Relaxed structures from a DFT study of the Σ51 (117)[1-10] symmetric tilt grain boundary in rock-salt MgO

They can include metastable forms and reference structures, such as a clean host or a free molecule. Learned potentials proposed many of the starting structures, and made any amorphous part.

One form of the boundary (100 Mg and 100 O atoms), relaxed in r2SCAN:
200
Lattice="5.945 0 0 1.4863 10.614 0 -1.4863 4.8688 32.0368" pbc="T T T"
Mg 2.226 5.307 0
Mg 5.206 5.307 0
O 3.716 6.76 0.301
O 6.688 6.76 0.301
Mg 2.228 8.209 0.591
Mg 5.204 8.209 0.591
O 3.716 9.674 0.879
O 6.688 9.673 0.88
Mg 0.741 0.528 1.17
Mg 3.717 0.527 1.17
O 2.229 1.987 1.471
O 5.202 1.988 1.469
Mg 0.742 3.444 1.768
Mg 3.717 3.442 1.768
O 2.23 4.881 2.063
O 5.201 4.882 2.063
Mg 0.743 6.336 2.384
Mg 3.716 6.329 2.357
O 2.226 7.798 2.663
O 5.205 7.799 2.662
Mg 3.716 9.259 2.923
Mg 6.688 9.253 2.93
O 2.222 10.736 3.207
O 5.209 10.736 3.207
Mg 2.23 1.585 3.518
Mg 5.201 1.575 3.527
O 0.742 3.014 3.853
O 3.717 3.015 3.851
Mg 2.23 4.466 4.156
Mg 5.201 4.465 4.155
O 0.743 5.894 4.421
O 3.716 5.885 4.417
Mg 2.311 7.358 4.74
Mg 5.12 7.358 4.74
O 3.716 8.912 4.937
O 6.688 8.914 5.039
Mg 2.27 10.353 5.208
Mg 5.162 10.357 5.21
O 2.23 1.133 5.602
O 5.202 1.108 5.611
Mg 0.74 2.544 5.92
Mg 3.718 2.565 5.923
O 2.233 3.947 6.331
O 5.199 3.946 6.328
Mg 0.743 5.36 6.546
Mg 3.715 5.483 6.599
O 2.189 6.819 6.702
O 5.242 6.818 6.702
Mg 0.743 8.14 6.784
O 0.742 8.292 8.592
Mg 2.137 6.855 8.694
Mg 5.293 6.855 8.694
O 3.716 5.51 8.842
O 0.743 5.385 8.88
Mg 2.228 3.977 9.144
Mg 5.203 3.976 9.148
O 0.742 2.569 9.484
O 3.717 2.595 9.478
Mg 3.714 11.784 9.88
Mg 6.69 11.768 9.865
O 2.259 10.38 10.197
O 5.173 10.387 10.194
Mg 0.743 8.971 10.359
Mg 3.716 8.982 10.538
O 2.289 7.407 10.682
O 5.142 7.408 10.682
Mg 0.743 5.93 11.008
Mg 3.715 5.94 10.993
O 2.232 4.498 11.271
O 5.199 4.498 11.272
Mg 0.743 3.052 11.582
Mg 3.716 3.056 11.585
O 3.716 12.239 11.924
O 6.687 12.231 11.913
Mg 2.222 10.774 12.217
Mg 5.209 10.776 12.216
O 0.743 9.29 12.486
O 3.716 9.301 12.526
Mg 2.227 7.839 12.77
Mg 5.205 7.839 12.77
O 0.743 6.382 13.046
O 3.715 6.378 13.067
Mg 2.233 4.925 13.362
Mg 5.199 4.926 13.362
O 0.742 3.484 13.66
O 3.717 3.482 13.663
Mg 3.716 12.64 13.961
Mg 6.688 12.641 13.963
O 2.227 11.177 14.262
O 5.204 11.176 14.262
Mg 0.743 9.712 14.549
Mg 3.716 9.715 14.557
O 2.227 8.256 14.841
O 5.204 8.256 14.84
Mg 0.742 6.806 15.132
Mg 3.716 6.805 15.13
O 2.228 5.351 15.424
O 5.203 5.352 15.425
Mg 0.742 3.894 15.722
Mg 3.716 3.894 15.723
O -0.743 2.434 16.018
O 2.229 2.434 16.018
Mg 2.229 11.589 16.314
Mg 5.203 11.589 16.315
O 0.741 10.131 16.612
O 3.717 10.132 16.613
Mg 2.229 8.677 16.907
Mg 5.203 8.677 16.904
O 0.741 7.227 17.197
O 3.718 7.227 17.196
Mg 2.229 5.768 17.48
Mg 5.202 5.771 17.488
O 0.741 4.306 17.775
O 3.718 4.306 17.775
Mg -0.743 2.842 18.074
Mg 2.229 2.843 18.076
O 2.228 12.001 18.374
O 5.203 11.998 18.377
Mg 0.746 10.557 18.675
Mg 3.712 10.557 18.675
O 2.229 9.105 18.97
O 5.202 9.1 18.991
Mg 0.74 7.644 19.267
Mg 3.718 7.644 19.267
O 2.229 6.182 19.511
O 5.202 6.192 19.551
Mg 0.736 4.707 19.82
Mg 3.723 4.708 19.82
O 2.228 3.243 20.113
O -0.742 3.251 20.124
Mg 2.229 12.427 20.452
Mg 5.202 12.43 20.454
O 0.746 10.985 20.765
O 3.713 10.984 20.766
Mg 2.23 9.542 21.044
Mg 5.202 9.552 21.029
O 0.803 8.075 21.355
O 3.656 8.076 21.355
Mg 2.229 6.501 21.498
Mg 5.201 6.512 21.677
O 0.772 5.096 21.843
O 3.686 5.103 21.839
Mg -0.745 3.714 22.172
Mg 2.231 3.698 22.156
O 2.228 12.888 22.559
O 5.203 12.914 22.552
Mg 0.742 11.507 22.889
Mg 3.717 11.506 22.893
O 2.229 9.973 23.195
O 5.202 10.098 23.157
Mg 0.652 8.628 23.343
Mg 3.808 8.628 23.342
O 5.203 7.191 23.444
Mg 5.202 7.343 25.253
O 0.703 8.665 25.335
O 3.756 8.664 25.334
Mg 2.23 9.999 25.438
Mg 5.202 10.123 25.49
O 0.746 11.537 25.709
O 3.712 11.535 25.706
Mg 2.227 12.917 26.114
Mg 5.205 12.939 26.117
O 3.715 14.35 26.435
O 0.743 14.375 26.426
Mg 0.783 5.126 26.827
Mg 3.675 5.13 26.829
O -0.743 6.569 26.997
O 2.229 6.571 27.1
Mg 0.825 8.124 27.296
Mg 3.634 8.125 27.296
O 2.229 9.597 27.619
O 5.202 9.588 27.616
Mg 0.744 11.017 27.882
Mg 3.715 11.017 27.88
O 2.228 12.468 28.185
O 5.203 12.469 28.184
Mg 0.744 13.908 28.51
Mg 3.715 13.898 28.519
O 0.736 4.746 28.83
O 3.723 4.747 28.83
Mg -0.743 6.229 29.107
Mg 2.229 6.224 29.114
O 0.739 7.684 29.374
O 3.719 7.684 29.374
Mg 5.202 9.147 29.653
Mg 2.229 9.153 29.68
O 0.744 10.6 29.974
O 3.715 10.601 29.974
Mg 2.228 12.04 30.269
Mg 5.203 12.038 30.268
O 0.743 13.494 30.567
O 3.716 13.496 30.566
Mg 2.227 14.955 30.867
Mg 5.204 14.955 30.866
O -0.743 5.809 31.157
O 2.229 5.808 31.158
Mg 0.741 7.273 31.446
Mg 3.717 7.274 31.446
O -0.743 8.723 31.736
O 2.229 8.722 31.736

One form of the boundary (98 Mg and 98 O atoms), relaxed in r2SCAN:
196
Lattice="5.945 0 0 -1.4863 10.614 0 0.0001 2.9934 31.4391" pbc="T T T"
O -0.743 5.307 0
O 2.229 5.307 0
Mg 0.745 6.759 0.299
Mg 3.714 6.759 0.298
O -0.743 8.218 0.593
O 2.229 8.218 0.594
Mg 0.745 9.673 0.885
Mg 3.714 9.673 0.885
O 0.743 0.52 1.173
O 3.716 0.519 1.174
Mg 2.231 1.984 1.463
Mg 5.2 1.983 1.463
O 0.743 3.441 1.765
O 3.715 3.443 1.764
Mg 2.231 4.899 2.064
Mg 5.201 4.897 2.062
O 0.742 6.338 2.358
O 3.717 6.339 2.358
Mg -0.743 7.787 2.652
Mg 2.229 7.793 2.678
O 0.747 9.256 2.956
O 3.712 9.256 2.956
Mg -0.743 10.717 3.217
Mg 2.229 10.711 3.224
O 2.236 1.579 3.502
O 5.195 1.579 3.502
Mg 0.742 3.041 3.812
Mg 3.716 3.031 3.821
O 2.23 4.47 4.148
O 5.201 4.472 4.146
Mg 3.716 5.922 4.449
Mg 0.743 5.922 4.45
O -0.743 7.342 4.711
O 2.229 7.351 4.714
Mg 0.661 8.815 5.034
Mg 3.797 8.815 5.033
O -0.744 10.368 5.231
O 2.229 10.371 5.333
Mg 2.189 1.196 5.503
Mg 5.241 1.2 5.504
O 0.743 2.59 5.897
O 3.716 2.565 5.906
Mg 2.232 4 6.215
Mg 5.2 4.022 6.218
O 0.74 5.404 6.626
O 3.719 5.403 6.622
Mg 2.229 6.817 6.84
Mg -0.743 6.941 6.892
O 0.783 8.277 6.994
O 3.676 8.276 6.994
Mg 2.23 9.597 7.076
O 2.23 9.747 8.885
Mg 0.835 8.312 8.986
Mg 3.624 8.311 8.986
O -0.743 6.966 9.131
O 2.23 6.841 9.169
Mg 0.745 5.432 9.43
Mg 3.714 5.432 9.434
O 2.231 4.024 9.77
O 5.201 4.05 9.764
Mg 0.745 2.626 10.168
Mg 3.714 2.61 10.153
O 2.2 1.222 10.487
O 5.23 1.229 10.484
Mg 2.229 10.427 10.651
Mg -0.744 10.437 10.829
O 0.684 8.862 10.973
O 3.776 8.863 10.973
Mg -0.743 7.395 11.282
Mg 2.229 7.386 11.297
O 0.741 5.954 11.559
O 3.718 5.953 11.559
Mg 2.23 4.509 11.869
Mg 5.202 4.512 11.872
O 0.742 3.082 12.211
O 3.717 3.074 12.2
Mg 2.237 1.617 12.506
Mg 5.195 1.618 12.506
O 2.23 10.746 12.776
O -0.744 10.756 12.817
Mg 0.746 9.293 13.061
Mg 3.713 9.293 13.061
O 2.23 7.836 13.336
O -0.743 7.831 13.359
Mg 0.74 6.38 13.651
Mg 3.719 6.38 13.652
O 2.231 4.942 13.948
O 5.201 4.938 13.951
Mg 0.744 3.485 14.249
Mg 3.715 3.486 14.25
O 2.232 2.022 14.549
O 5.2 2.021 14.549
Mg -0.742 11.17 14.846
Mg 2.229 11.168 14.837
O 0.746 9.706 15.13
O 3.713 9.707 15.131
Mg -0.743 8.255 15.422
Mg 2.229 8.255 15.424
O 0.747 6.803 15.719
O 3.712 6.804 15.72
Mg 2.229 5.352 16.015
Mg 5.202 5.352 16.018
O 0.746 3.9 16.308
O 3.713 3.901 16.309
Mg 2.23 2.44 16.602
Mg 5.201 2.437 16.594
O -0.741 11.586 16.89
O 2.227 11.586 16.891
Mg 0.744 10.121 17.189
Mg 3.715 10.122 17.19
O -0.742 8.669 17.488
O 2.228 8.666 17.492
Mg 0.74 7.227 17.787
Mg 3.719 7.228 17.788
O 2.229 5.771 18.103
O 5.202 5.776 18.08
Mg 0.746 4.314 18.378
Mg 3.713 4.314 18.379
O 5.203 2.851 18.622
O 2.229 2.862 18.663
Mg -0.736 11.989 18.934
Mg 2.222 11.99 18.934
O 0.742 10.533 19.239
O 3.717 10.525 19.228
Mg -0.743 9.095 19.567
Mg 2.229 9.099 19.57
O 0.741 7.654 19.88
O 3.718 7.654 19.88
Mg 2.23 6.222 20.142
Mg 5.202 6.212 20.157
O 0.683 4.744 20.466
O 3.775 4.745 20.466
Mg 5.202 3.17 20.61
Mg 2.23 3.18 20.789
O -0.772 12.379 20.956
O 2.259 12.386 20.952
Mg 0.745 10.997 21.286
Mg 3.714 10.981 21.271
O -0.742 9.557 21.675
O 2.228 9.583 21.669
Mg 0.745 8.176 22.005
Mg 3.714 8.175 22.009
O 5.202 6.641 22.308
O 2.229 6.766 22.27
Mg 0.835 5.296 22.454
Mg 3.624 5.296 22.453
O 2.229 3.86 22.555
Mg 2.229 4.011 24.363
O 0.783 5.332 24.445
O 3.676 5.331 24.445
Mg 5.202 6.666 24.547
Mg 2.23 6.79 24.599
O 0.74 8.205 24.817
O 3.719 8.203 24.814
Mg -0.741 9.585 25.221
Mg 2.227 9.607 25.224
O 0.743 11.043 25.533
O 3.716 11.018 25.542
Mg -0.783 12.408 25.935
Mg 2.27 12.411 25.937
O 2.23 3.236 26.106
O 5.202 3.239 26.208
Mg 0.662 4.792 26.406
Mg 3.798 4.792 26.405
O 2.23 6.256 26.725
O 5.202 6.265 26.728
Mg 0.743 7.685 26.99
Mg 3.716 7.685 26.989
O -0.742 9.136 27.293
O 2.228 9.137 27.292
Mg 0.743 10.577 27.618
Mg 3.716 10.566 27.627
O -0.736 12.028 27.937
O 2.222 12.029 27.937
Mg 2.229 2.896 28.215
Mg 5.202 2.89 28.222
O 0.747 4.351 28.484
O 3.712 4.351 28.483
Mg 2.23 5.814 28.762
Mg 5.202 5.82 28.788
O 0.742 7.268 29.081
O 3.717 7.269 29.081
Mg -0.742 8.711 29.377
Mg 2.228 8.709 29.376
O 0.743 10.165 29.676
O 3.716 10.166 29.674
Mg -0.741 11.624 29.977
Mg 2.228 11.624 29.976
O 0.743 13.089 30.265
O 3.716 13.088 30.266
Mg 0.745 3.935 30.554
Mg 3.714 3.935 30.554
O 2.23 5.39 30.846
O 5.202 5.389 30.846
Mg 0.745 6.848 31.141
Mg 3.714 6.849 31.14

One form of the boundary (51 Mg and 51 O atoms), relaxed in r2SCAN:
102
Lattice="2.9725 0 0 1.4863 10.614 0 -1.4863 -4.9283 32.5816" pbc="T T T"
O 2.229 5.307 0
Mg 3.716 6.768 0.286
O 2.229 8.221 0.582
Mg 3.716 9.682 0.883
O 0.743 0.516 1.181
Mg 2.229 1.97 1.48
O 0.743 3.435 1.766
Mg 2.229 4.89 2.059
O 3.716 6.36 2.358
Mg 2.229 7.804 2.628
O 3.716 9.245 2.936
Mg 0.743 0.118 3.268
O 2.229 1.551 3.539
Mg 0.743 3.006 3.825
O 2.229 4.506 4.099
Mg 0.743 5.919 4.413
O 2.229 7.383 4.766
Mg 3.716 8.844 4.948
O 0.743 -0.397 5.297
Mg 2.229 1.232 5.731
O 0.743 2.671 5.834
Mg 2.229 4.04 6.127
O 0.743 5.471 6.533
Mg 2.229 6.87 6.793
Mg 0.743 -0.778 7.29
O 3.716 8.248 7.368
O 2.229 0.521 7.558
Mg 2.229 0.345 9.37
Mg 3.716 8.162 9.46
O 0.743 -0.929 9.607
O 2.229 6.805 10.02
Mg 0.743 5.419 10.368
O 2.229 3.98 10.702
Mg 0.743 2.631 11.061
O 2.229 1.136 11.177
Mg 0.743 -0.507 11.603
O 3.716 8.75 11.932
Mg 2.229 7.315 12.099
O 0.743 5.856 12.454
Mg 2.229 4.438 12.766
O 0.743 2.944 13.063
Mg 2.229 1.487 13.352
O 0.743 0.048 13.612
Mg 2.229 -1.452 13.941
O 2.229 7.724 14.249
Mg 0.743 6.289 14.517
O 2.229 4.819 14.82
Mg 0.743 3.368 15.117
O 2.229 1.906 15.405
Mg 0.743 0.445 15.701
O 2.229 -1.001 15.985
Mg 0.743 -2.464 16.291
O 0.743 6.686 16.597
Mg 2.229 5.24 16.88
O 0.743 3.78 17.177
Mg 2.229 2.318 17.464
O 0.743 0.867 17.762
Mg 2.229 -0.603 18.065
O 0.743 -2.039 18.332
Mg 0.743 7.138 18.64
O 2.229 5.637 18.969
Mg 0.743 4.199 19.23
O 2.229 2.742 19.519
Mg 0.743 1.247 19.815
O 2.229 -0.17 20.128
Mg 0.743 -1.629 20.483
O -0.743 -3.065 20.649
Mg 2.229 6.193 20.978
O 0.743 4.55 21.404
Mg 2.229 3.054 21.521
O 0.743 1.706 21.88
Mg 2.229 0.267 22.214
O 0.743 -1.12 22.562
O 2.229 6.614 22.975
Mg -0.743 -2.476 23.121
Mg 0.743 5.34 23.212
O 0.743 5.164 25.023
O -0.743 -2.562 25.214
Mg 2.229 6.464 25.291
Mg 0.743 -1.184 25.789
O 2.229 0.215 26.049
Mg 0.743 1.646 26.454
O 2.229 3.014 26.747
Mg 0.743 4.454 26.851
O 2.229 6.083 27.285
Mg -0.743 -3.158 27.633
O 0.743 -1.697 27.816
Mg 2.229 -0.233 28.169
O 0.743 1.18 28.483
Mg 2.229 2.68 28.757
O 0.743 4.134 29.043
Mg 2.229 5.567 29.314
O -0.743 -3.559 29.645
Mg 0.743 -2.119 29.953
O -0.743 -0.674 30.223
Mg 0.743 0.796 30.523
O 2.229 2.251 30.816
Mg 0.743 3.716 31.102
O 2.229 5.169 31.4
Mg -0.743 -3.997 31.699
O 0.743 -2.535 31.999
Mg -0.743 -1.083 32.295

One form of the boundary (51 Mg and 51 O atoms), relaxed in r2SCAN:
102
Lattice="2.9725 0 0 1.4863 10.614 0 -0.8955 4.8468 32.0142" pbc="T T T"
Mg 2.229 5.307 0
O 3.715 6.771 0.318
Mg 2.226 8.216 0.603
O 3.709 9.674 0.891
Mg 0.737 0.524 1.167
O 2.228 1.977 1.456
Mg 0.752 3.445 1.756
O 2.245 4.881 2.039
Mg 3.731 6.325 2.372
O 2.223 7.819 2.708
Mg 3.691 9.252 2.95
O 2.201 10.72 3.212
Mg 2.221 1.602 3.503
O 0.757 3.008 3.811
Mg 2.272 4.457 4.157
O 0.797 5.886 4.373
Mg 2.254 7.275 4.77
O 3.617 8.945 5.167
Mg 2.155 10.429 5.19
O 2.198 1.145 5.574
Mg 0.775 2.578 5.913
O 2.3 3.935 6.246
Mg 0.892 5.384 6.621
O 2.419 6.729 6.677
Mg 3.073 8.533 7.096
O 1.51 8.567 8.316
Mg 2.348 6.781 8.726
O 0.916 5.395 8.826
Mg 2.464 3.954 9.227
O 1.008 2.581 9.48
Mg 4.034 11.773 9.896
Mg 1.11 8.985 10.249
O 2.583 10.419 10.194
O 2.524 7.355 10.65
Mg 0.997 5.934 11.038
O 2.489 4.485 11.27
Mg 1.025 3.033 11.616
O 4.017 12.236 11.923
Mg 2.547 10.736 12.194
O 1.057 9.278 12.464
Mg 2.53 7.851 12.722
O 1.029 6.369 13.048
Mg 2.511 4.921 13.373
O 1.03 3.477 13.66
Mg 4.013 12.62 13.958
O 2.532 11.161 14.248
Mg 1.047 9.694 14.53
O 2.528 8.245 14.823
Mg 1.035 6.802 15.118
O 2.518 5.344 15.418
Mg 1.033 3.888 15.718
O -0.448 2.423 16.007
Mg 2.53 11.573 16.296
O 1.045 10.117 16.596
Mg 2.528 8.659 16.897
O 1.035 7.216 17.191
Mg 2.517 5.766 17.485
O 1.031 4.3 17.766
Mg -0.449 2.84 18.056
O 2.533 11.984 18.354
Mg 1.052 10.539 18.641
O 2.535 9.092 18.966
Mg 1.033 7.61 19.292
O 2.506 6.183 19.55
Mg 1.016 4.724 19.82
O -0.454 3.225 20.091
Mg 2.538 12.427 20.398
O 1.074 10.976 20.744
Mg 2.566 9.526 20.976
O 1.04 8.106 21.364
O 0.98 5.042 21.82
Mg 2.454 6.476 21.765
Mg -0.471 3.687 22.118
O 2.556 12.879 22.534
Mg 1.099 11.507 22.787
O 2.648 10.065 23.188
Mg 1.215 8.68 23.288
O 2.054 6.894 23.698
Mg 0.49 6.928 24.918
O 1.144 8.731 25.337
Mg 2.672 10.077 25.393
O 1.264 11.526 25.768
Mg 2.788 12.883 26.101
O 1.365 14.316 26.44
Mg 1.409 5.031 26.825
O -0.054 6.515 26.847
Mg 1.309 8.186 27.244
O 2.767 9.575 27.641
Mg 1.291 11.004 27.857
O 2.807 12.453 28.203
Mg 1.342 13.859 28.511
O 1.362 4.741 28.803
Mg -0.128 6.209 29.064
O 1.34 7.641 29.306
Mg -0.167 9.135 29.642
O 1.318 10.579 29.975
Mg 2.812 12.015 30.258
O 1.335 13.484 30.558
Mg 2.826 14.937 30.848
O -0.146 5.787 31.123
Mg 1.337 7.245 31.412
O -0.151 8.69 31.696

One form of the boundary (50 Mg and 50 O atoms), relaxed in r2SCAN:
100
Lattice="2.9725 0 0 1.4863 10.614 0 -0.5913 -2.9726 31.4288" pbc="T T T"
O 0 0 0
Mg 1.487 1.462 0.311
O 2.976 2.908 0.6
Mg 1.491 4.366 0.892
O 2.976 5.828 1.17
Mg 1.486 7.283 1.456
O 2.965 8.752 1.755
Mg 1.474 10.193 2.043
O 1.478 1.03 2.37
Mg 2.978 2.515 2.698
O 1.504 3.943 2.955
Mg 2.993 5.402 3.225
O 1.491 6.899 3.495
Mg 2.959 8.309 3.801
O 1.451 9.761 4.147
Mg 1.446 0.596 4.379
O 2.972 2.017 4.767
Mg 1.556 3.648 5.169
O 3.029 5.082 5.225
Mg 1.509 6.437 5.523
O 2.942 7.858 5.937
Mg 1.425 9.231 6.189
O 1.364 0.058 6.591
Mg 2.797 1.444 6.691
O 1.951 3.227 7.101
Mg 0.542 3.198 8.321
O 2.867 1.393 8.74
Mg 1.34 0.047 8.797
O 1.26 9.212 9.175
Mg 2.708 7.855 9.509
O 1.158 6.421 9.848
Mg 2.601 5.092 10.232
O 1.09 3.609 10.251
Mg 2.703 1.939 10.647
O 1.245 0.551 11.044
Mg 2.72 -0.878 11.261
O 2.689 8.284 11.609
Mg 1.18 6.878 11.919
O 2.647 5.381 12.211
Mg 1.166 3.915 12.472
O 2.672 2.484 12.713
Mg 1.208 0.991 13.045
O 2.694 -0.451 13.374
Mg 2.684 8.724 13.661
O 1.186 7.25 13.965
Mg 2.667 5.797 14.259
O 1.183 4.335 14.535
Mg 2.677 2.885 14.82
O 1.197 1.439 15.107
Mg 2.683 -0.032 15.412
O 1.191 -1.486 15.714
Mg 1.185 7.673 16.017
O 2.671 6.203 16.322
Mg 1.191 4.756 16.609
O 2.684 3.306 16.894
Mg 1.201 1.845 17.169
O 2.682 0.391 17.463
Mg 1.183 -1.082 17.768
O 1.173 8.092 18.055
Mg 2.66 6.65 18.384
O 1.195 5.158 18.716
Mg 2.702 3.726 18.957
O 1.22 2.261 19.218
Mg 2.687 0.764 19.509
O 1.178 -0.643 19.819
Mg 1.147 8.52 20.168
O 2.622 7.09 20.385
Mg 1.165 5.702 20.782
Mg 1.267 2.549 21.197
O 2.777 4.033 21.178
O 2.71 1.22 21.581
Mg 1.159 -0.214 21.92
O 2.607 -1.57 22.254
Mg 2.528 7.594 22.632
O 1 6.249 22.689
Mg 3.325 4.444 23.108
O 1.916 4.414 24.327
Mg 1.071 6.198 24.737
O 2.504 7.583 24.837
Mg 2.442 -1.59 25.239
O 0.926 -0.217 25.492
Mg 2.359 1.204 25.906
O 0.838 2.56 26.204
Mg 2.312 3.993 26.26
O 0.895 5.624 26.662
Mg 2.422 7.045 27.049
O 2.416 -2.12 27.282
Mg 0.908 -0.668 27.628
O 2.376 0.742 27.933
Mg 0.875 2.24 28.204
O 2.364 3.699 28.474
Mg 0.889 5.126 28.731
O 2.389 6.611 29.059
Mg 2.393 -2.551 29.386
O 0.902 -1.11 29.673
Mg 2.382 0.358 29.973
O 0.891 1.814 30.258
Mg 2.376 3.276 30.537
O 0.892 4.733 30.829
Mg 2.38 6.18 31.118

One form of the boundary (50 Mg and 50 O atoms), relaxed in r2SCAN:
100
Lattice="2.9725 0 0 1.4863 10.614 0 0.5915 -2.8529 31.4264" pbc="T T T"
Mg 0.743 5.307 0
O 2.229 6.771 0.318
Mg 3.712 8.216 0.603
O 2.223 9.674 0.891
Mg 2.224 0.524 1.167
O 0.742 1.977 1.456
Mg 2.238 3.445 1.756
O 0.759 4.881 2.039
Mg 2.244 6.325 2.373
O 3.709 7.819 2.708
Mg 2.205 9.252 2.95
O 2.201 0.106 3.211
Mg 0.735 1.602 3.503
O 2.243 3.008 3.811
Mg 0.786 4.457 4.157
O 2.283 5.886 4.373
Mg 3.74 7.275 4.771
Mg 2.154 -0.185 5.189
O 2.13 8.945 5.168
O 0.712 1.144 5.574
Mg 2.261 2.578 5.913
O 0.813 3.935 6.246
Mg 2.378 5.384 6.622
O 3.906 6.729 6.678
Mg 1.585 8.533 7.097
O 2.994 8.566 8.316
Mg 3.835 6.781 8.727
O 2.402 5.395 8.827
Mg 0.978 3.954 9.229
O 2.495 2.582 9.482
Mg 1.062 1.16 9.897
O 2.583 -0.195 10.194
Mg 2.595 8.986 10.249
O 4.01 7.355 10.651
Mg 2.484 5.935 11.038
O 1.003 4.485 11.271
Mg 2.513 3.032 11.618
O 1.045 1.622 11.924
Mg 2.546 0.123 12.195
O 2.543 9.279 12.464
Mg 4.016 7.853 12.722
O 2.515 6.369 13.048
Mg 3.999 4.921 13.373
O 2.519 3.475 13.661
Mg 1.041 2.002 13.962
O 2.532 0.547 14.25
Mg 1.044 -0.915 14.532
O 4.012 8.249 14.822
Mg 2.521 6.807 15.113
O 4.008 5.34 15.415
Mg 2.525 3.881 15.713
O 1.043 2.421 16.011
Mg 2.529 0.955 16.313
O 1.038 -0.488 16.605
Mg 4.006 8.676 16.895
O 2.519 7.214 17.176
Mg 4.009 5.759 17.465
O 2.532 4.286 17.765
Mg 1.052 2.841 18.054
O 2.535 1.392 18.378
Mg 1.034 -0.092 18.705
O 2.508 -1.518 18.963
Mg 2.504 7.638 19.232
O 4.005 6.139 19.502
Mg 2.538 4.729 19.809
O 4.047 3.276 20.155
Mg 2.566 1.826 20.388
O 1.04 0.406 20.775
Mg 2.455 -1.225 21.177
O 2.467 7.956 21.232
Mg 3.988 6.601 21.53
O 2.556 5.179 21.944
Mg 4.072 3.807 22.197
O 2.648 2.366 22.6
Mg 1.215 0.98 22.7
O 2.056 -0.805 23.11
Mg 3.465 -0.772 24.33
O 1.144 1.032 24.749
Mg 2.672 2.377 24.804
O 4.237 3.826 25.181
Mg 2.789 5.183 25.514
O 4.339 6.617 25.853
Mg 2.896 7.946 26.237
O 2.92 -1.184 26.259
Mg 1.31 0.486 26.656
O 2.767 1.875 27.053
Mg 4.264 3.304 27.269
O 2.807 4.753 27.615
Mg 4.316 6.159 27.924
O 2.849 7.656 28.215
Mg 2.846 -1.491 28.476
O 1.341 -0.058 28.718
Mg 2.806 1.436 29.054
O 4.291 2.88 29.387
Mg 2.813 4.316 29.671
O 4.308 5.784 29.971
Mg 2.827 7.237 30.26
O 2.827 -1.913 30.535
Mg 1.338 -0.455 30.824
O 2.822 0.99 31.108

One form of the boundary (51 Mg and 51 O atoms), relaxed in r2SCAN:
102
Lattice="2.9725 0 0 1.4863 10.614 0 -0.9045 1.2546 31.7104" pbc="T T T"
Mg 0.743 5.307 0
O 2.22 6.762 0.307
Mg 3.705 8.206 0.575
O 2.228 9.665 0.881
Mg 2.24 0.539 1.175
O 0.758 1.981 1.462
Mg 2.238 3.448 1.783
O 0.733 4.904 2.064
Mg 2.205 6.294 2.365
O 3.691 7.792 2.697
Mg 2.231 9.266 2.901
O 3.745 10.7 3.197
Mg 0.79 1.644 3.564
O 2.252 3.037 3.785
Mg 0.733 4.352 4.264
O 2.154 5.898 4.51
Mg 3.627 7.294 4.675
O 2.197 8.874 5.09
Mg 3.813 10.438 5.153
O 0.888 1.096 5.556
O 0.671 4.014 6.422
Mg 2.448 2.316 6.533
Mg 2.131 5.358 6.617
O 3.532 6.948 6.834
Mg 2.04 8.18 6.887
O 0.024 1.256 8.167
Mg 3.018 10.691 8.536
O 1.894 8.952 8.632
Mg 3.39 7.437 9.117
O 1.877 6.057 9.347
Mg 0.318 4.635 9.751
O 1.754 3.289 10.041
Mg 0.211 1.87 10.119
O 3.202 10.9 10.529
Mg 1.765 9.477 10.84
O 3.302 7.996 11.095
Mg 1.817 6.533 11.473
O 3.285 5.123 11.775
Mg 1.769 3.625 12.053
O 0.269 2.182 12.327
Mg 1.755 0.747 12.576
O 1.771 9.877 12.887
Mg 3.272 8.44 13.206
O 1.791 6.987 13.5
Mg 3.271 5.514 13.811
O 1.776 4.059 14.104
Mg 0.284 2.591 14.385
O 1.771 1.141 14.675
Mg 1.776 10.312 14.962
O 3.267 8.854 15.259
Mg 1.781 7.401 15.559
O 0.291 5.934 15.855
Mg 1.773 4.468 16.151
O 0.287 3.014 16.452
Mg 1.778 1.556 16.748
O 1.783 10.727 17.036
Mg 3.271 9.278 17.325
O 1.778 7.81 17.606
Mg 0.283 6.355 17.899
O 1.763 4.882 18.21
Mg 0.282 3.429 18.504
O 1.783 1.991 18.823
Mg 1.799 11.122 19.134
O 3.285 9.687 19.383
Mg 1.786 8.244 19.657
O 0.269 6.746 19.936
Mg 1.737 5.335 20.237
O 0.252 3.873 20.615
Mg 1.789 2.391 20.871
O 0.352 0.969 21.181
Mg 3.343 9.998 21.591
O 1.801 8.579 21.669
Mg 3.236 7.234 21.959
O 1.677 5.812 22.363
Mg 0.164 4.432 22.593
O 1.66 2.917 23.078
Mg 0.536 1.178 23.175
O 3.53 10.612 23.543
Mg 1.514 3.688 24.823
O 0.022 4.921 24.877
Mg 1.423 6.51 25.094
Mg 1.107 9.552 25.177
O 2.883 7.854 25.288
O 2.667 10.773 26.155
Mg -0.258 1.431 26.558
O 1.358 2.994 26.621
Mg -0.073 4.574 27.035
O 1.4 5.971 27.2
Mg 2.821 7.517 27.446
O 1.302 8.832 27.926
Mg 2.764 10.224 28.147
O -0.19 1.168 28.513
Mg 1.324 2.602 28.81
O -0.137 4.076 29.013
Mg 1.35 5.575 29.345
O 2.821 6.965 29.646
Mg 1.316 8.421 29.927
O 2.796 9.888 30.248
Mg 1.314 11.329 30.535
O 1.326 2.204 30.829
Mg -0.151 3.662 31.135
O 1.334 5.106 31.403
